Relaxed surfaces of TmNb3O6 (P6322)

Miller indices refer to the conventional cell with roughly a = 5.0 Å, c = 10.8 Å. A slab's termination, or an adsorbate's site, needn't be the most stable one. Unless it was free, the lattice is the bulk crystal's, which may come from another functional.

A (0001) slab (12 Nb, 24 O and 4 Tm atoms), relaxed in r2SCAN:
40
Lattice="5.0483 0 0 0 8.7439 0 0 0 26.6229" pbc="T T F"
Tm 2.547 7.286 7.915
O 1.697 5.868 9.128
O 4.198 7.279 9.141
O 1.711 8.715 9.126
O 4.195 1.431 9.258
O 1.678 2.911 9.254
O 4.2 4.399 9.259
Nb 0.818 1.473 10.446
Nb 0.84 4.345 10.448
Nb 3.391 0.013 10.51
Nb 3.366 2.927 10.455
Nb 3.367 5.8 10.511
Nb 0.835 7.3 10.499
O 1.692 0.04 11.779
O 4.171 1.47 11.794
O 1.702 2.88 11.775
O 4.242 4.398 11.795
O 1.636 5.824 11.78
O 4.226 7.249 11.807
Tm 2.498 1.459 13.298
Tm 0.027 5.831 13.325
O 3.33 0.026 14.828
O 0.888 1.452 14.843
O 3.346 2.877 14.816
O 0.833 4.412 14.843
O 3.401 5.842 14.829
O 0.822 7.251 14.848
Nb 4.206 1.428 16.112
Nb 1.689 2.928 16.124
Nb 4.182 4.385 16.113
Nb 1.706 5.845 16.177
Nb 4.206 7.299 16.168
Nb 1.684 8.717 16.175
O 3.372 0.027 17.363
O 3.378 5.803 17.365
O 0.846 7.283 17.369
O 0.827 1.496 17.495
O 3.374 2.907 17.482
O 0.813 4.343 17.497
Tm 5.025 2.914 18.708

A (0001) slab (6 Nb, 12 O and 2 Tm atoms), relaxed in r2SCAN with the first 10 atoms held:
20
Lattice="5.0483 0 0 -2.5242 4.372 0 0 0 25.1001" pbc="T T F"
Nb 3.377 0 10.481
Nb 0.836 1.447 10.481
Nb -1.688 2.925 10.481
O 1.706 0.032 11.789
O 4.167 1.462 11.789
O 1.698 2.878 11.789
Tm 2.524 1.457 13.311
O 3.342 0.032 14.834
O 0.881 1.462 14.834
O 3.35 2.878 14.834
Tm 0 2.915 7.728
O -0.819 1.508 9.14
O 1.627 2.909 9.14
O -0.809 4.327 9.14
Nb -0.773 1.457 16.161
Nb 1.649 2.974 16.161
Nb -0.876 4.313 16.161
O 3.343 0.038 17.311
O 0.886 1.458 17.311
O 3.344 2.876 17.311

A (11-22) slab (30 Nb, 60 O and 10 Tm atoms), relaxed in r2SCAN with the first 37 atoms held:
100
Lattice="8.7439 0 0 0 12.3974 0 0 0 26.8197" pbc="T T F"
Tm 2.915 0.53 11.322
Tm 1.457 6.728 11.322
O 4.34 11.203 11.449
O 1.494 11.2 11.456
O 7.282 11.178 11.507
Nb 0 9.661 11.696
Nb 2.925 9.654 11.712
Nb 5.819 9.654 11.712
O 1.462 4.668 12.203
O 4.404 4.643 12.261
O 7.25 4.646 12.254
O 0.032 7.786 12.689
O 2.878 7.783 12.697
O 5.834 7.761 12.747
Nb 1.447 2.775 13.238
Nb 7.296 2.775 13.238
Nb 4.372 2.768 13.254
O 2.91 1.251 13.443
O 5.866 1.229 13.494
O 8.712 1.226 13.501
Tm 5.829 5.701 13.628
Tm 7.287 11.899 13.628
O 2.91 10.15 13.812
O 5.866 10.172 13.762
O 8.712 10.175 13.754
Nb 1.447 8.626 14.017
Nb 4.372 8.633 14.002
Nb 7.296 8.626 14.017
O 5.834 3.64 14.509
O 0.032 3.615 14.566
O 2.878 3.618 14.559
O 4.404 6.758 14.995
O 7.25 6.755 15.002
O 1.462 6.733 15.052
Nb 2.925 1.747 15.544
Nb 5.819 1.747 15.544
Nb 0 1.74 15.559
O 5.842 5.923 7.657
O 5.843 9.72 8.256
O 2.939 9.88 8.283
O 8.734 9.88 8.268
Nb 1.464 4.746 8.675
Nb 4.383 4.84 8.683
Nb 7.272 4.881 8.683
O 5.9 3.307 8.839
O 8.67 3.288 8.855
O 2.949 3.38 8.873
Tm 5.808 7.808 9.12
O 5.926 12.181 9.116
Tm 7.299 1.379 9.211
O 8.689 12.211 9.24
Nb 1.466 10.672 9.333
Nb 4.353 10.726 9.335
O 2.91 12.171 9.324
Nb 7.328 10.663 9.367
O 0.034 5.695 9.893
O 2.892 5.711 9.88
O 5.821 5.713 10.076
O 4.4 8.819 10.393
O 7.249 8.786 10.41
O 1.462 8.78 10.457
Nb -0.001 3.803 10.945
Nb 2.933 3.818 10.935
Nb 5.815 3.814 10.938
O 1.49 2.289 11.188
O 4.348 2.284 11.196
O 7.281 2.289 11.155
O 1.482 0.22 15.841
O 4.351 0.219 15.847
O 7.289 0.234 15.775
Tm 1.457 4.68 15.949
Tm 2.921 10.865 15.943
O 1.489 9.144 16.061
O 4.348 9.144 16.054
O 7.291 9.144 16.1
Nb 0.004 7.616 16.316
Nb 2.933 7.601 16.322
Nb 5.818 7.608 16.336
O 1.462 2.604 16.817
O 7.253 2.622 16.838
O 4.389 2.574 16.869
O 5.828 5.714 17.311
O 0.05 5.714 17.369
O 2.881 5.707 17.393
Nb 7.254 0.755 17.845
Nb 1.515 0.743 17.888
Nb 4.353 0.675 17.929
O 2.913 11.616 17.944
Tm 5.798 3.657 18.077
Tm 7.317 10.012 18.055
O 5.895 11.613 18.119
O 8.666 11.711 18.232
O 2.919 8.102 18.358
O 5.91 8.176 18.43
O 8.709 8.21 18.394
Nb 7.296 6.619 18.591
Nb 1.465 6.721 18.585
Nb 4.378 6.664 18.578
O 2.876 1.513 18.996
O 5.902 1.692 18.989

A (11-21) slab (30 Nb, 60 O and 10 Tm atoms), relaxed in r2SCAN with the first 33 atoms held:
100
Lattice="8.7439 0 0 4.372 11.6009 0 0 0 27.4187" pbc="T T F"
O 4.34 11.052 11.812
O 10.238 11.05 11.82
O 7.282 11.038 11.874
Nb 5.819 9.586 12.378
Nb 8.744 9.59 12.361
Nb 11.668 9.586 12.378
Tm 10.201 6.641 12.577
Nb 2.925 3.696 12.777
Nb 5.819 3.696 12.777
Nb 8.744 3.693 12.794
O 1.494 2.232 13.335
O 4.34 2.23 13.342
O 7.282 2.244 13.281
O 8.776 7.95 13.707
O 11.622 7.948 13.715
Tm 2.915 0.566 13.809
O 10.206 4.797 13.85
O 5.834 7.936 13.768
O 4.404 4.783 13.912
O 7.25 4.785 13.904
O 5.866 10.501 14.284
O 8.712 10.503 14.276
O 11.654 10.489 14.338
Nb 4.372 9.04 14.825
Nb 7.296 9.037 14.841
Nb 10.191 9.037 14.841
Tm 5.829 6.092 15.041
Nb 1.447 3.147 15.241
Nb 7.296 3.147 15.241
Nb 4.372 3.143 15.257
O 2.91 1.695 15.745
O 5.866 1.683 15.798
O 8.712 1.681 15.806
Nb 2.914 4.746 7.896
Nb 5.831 4.656 7.915
Nb 8.743 4.717 7.917
Tm 10.203 7.731 8.146
O 4.335 3.23 8.4
O 1.515 3.254 8.358
O 7.282 3.346 8.408
O 4.412 5.879 8.908
O 7.245 5.881 8.891
O 5.839 9.021 8.946
O 8.791 9.065 8.865
O 11.603 9.089 8.868
O 10.194 5.864 9.027
Tm 2.917 1.584 9.108
O 5.9 11.564 9.404
O 8.673 11.582 9.407
O 11.654 11.586 9.519
Nb 7.284 10.133 9.899
Nb 4.379 10.175 9.858
Nb 10.195 10.21 9.911
Tm 5.817 7.197 10.097
Nb 4.377 4.226 10.32
Nb 7.297 4.242 10.311
Nb 10.182 4.213 10.315
O 2.914 2.775 10.853
O 5.86 2.785 10.876
O 8.717 2.78 10.883
O 4.399 8.537 11.218
O 7.251 8.516 11.247
Tm 7.296 1.127 11.348
O 10.205 8.51 11.275
O 2.874 5.324 11.422
O 5.825 5.341 11.371
O 8.781 5.33 11.44
O 4.406 7.414 16.175
O 7.249 7.419 16.192
O 10.197 7.415 16.243
Tm 7.266 0.056 16.293
O 2.877 4.226 16.347
O 5.836 4.239 16.296
O 8.778 4.199 16.373
O 4.338 9.945 16.726
O 10.229 9.936 16.739
O 7.286 9.945 16.763
Nb 5.81 8.514 17.311
Nb 8.747 8.505 17.294
Nb 11.669 8.491 17.303
Tm 10.187 5.497 17.516
Nb 2.957 2.62 17.748
Nb 5.835 2.632 17.79
Nb 8.73 2.567 17.796
O 7.277 1.166 18.1
O 4.323 1.141 18.162
O 1.552 1.192 18.276
Tm 7.3 11.199 18.495
O 4.363 3.589 18.681
O 7.315 3.591 18.662
O 1.47 3.723 18.664
O 2.852 6.871 18.699
O 8.801 6.876 18.686
O 5.82 6.956 18.711
O 11.669 9.371 19.226
O 5.89 9.462 19.242
O 8.676 9.471 19.227
Nb 4.37 8.01 19.664
Nb 7.277 7.973 19.673
Nb 10.206 8.055 19.697
